Relaxed structures from a DFT study of gaseous InMeBr2; name: dibromo(methyl)indium

They can include metastable forms and fragments. An ion may have rearranged or come apart. Learned potentials proposed many of the starting structures.

The neutral form of InMeBr2 (2 Br, 1 C, 3 H and 1 In atoms, singlet), relaxed in ωB97X-D3(BJ):
7
pbc="F F F"
In 0.506 0.461 0.698
C -0.584 -0.539 -0.82
H -1.477 0.041 -1.057
H 0.031 -0.64 -1.713
H -0.887 -1.521 -0.459
Br 2.565 1.717 0.301
Br -0.153 0.48 3.051

The cation of InMeBr2 (2 Br, 1 C, 3 H and 1 In atoms, charge +1, doublet), relaxed in ωB97X-D3(BJ):
7
pbc="F F F"
In 0.364 0.394 0.537
C -0.648 -0.687 -0.946
H -1.717 -0.595 -0.762
H -0.376 -0.271 -1.914
H -0.332 -1.728 -0.87
Br 2.435 1.713 1.039
Br 0.272 1.173 2.916

The anion of InMeBr2 (2 Br, 1 C, 3 H and 1 In atoms, charge -1, doublet), relaxed in ωB97X-D3(BJ):
7
pbc="F F F"
In 0.131 1.181 0.48
C -0.512 -0.489 -0.798
H -1.597 -0.608 -0.751
H -0.202 -0.319 -1.831
H -0.029 -1.392 -0.416
Br 2.738 1.139 0.41
Br -0.529 0.488 2.906
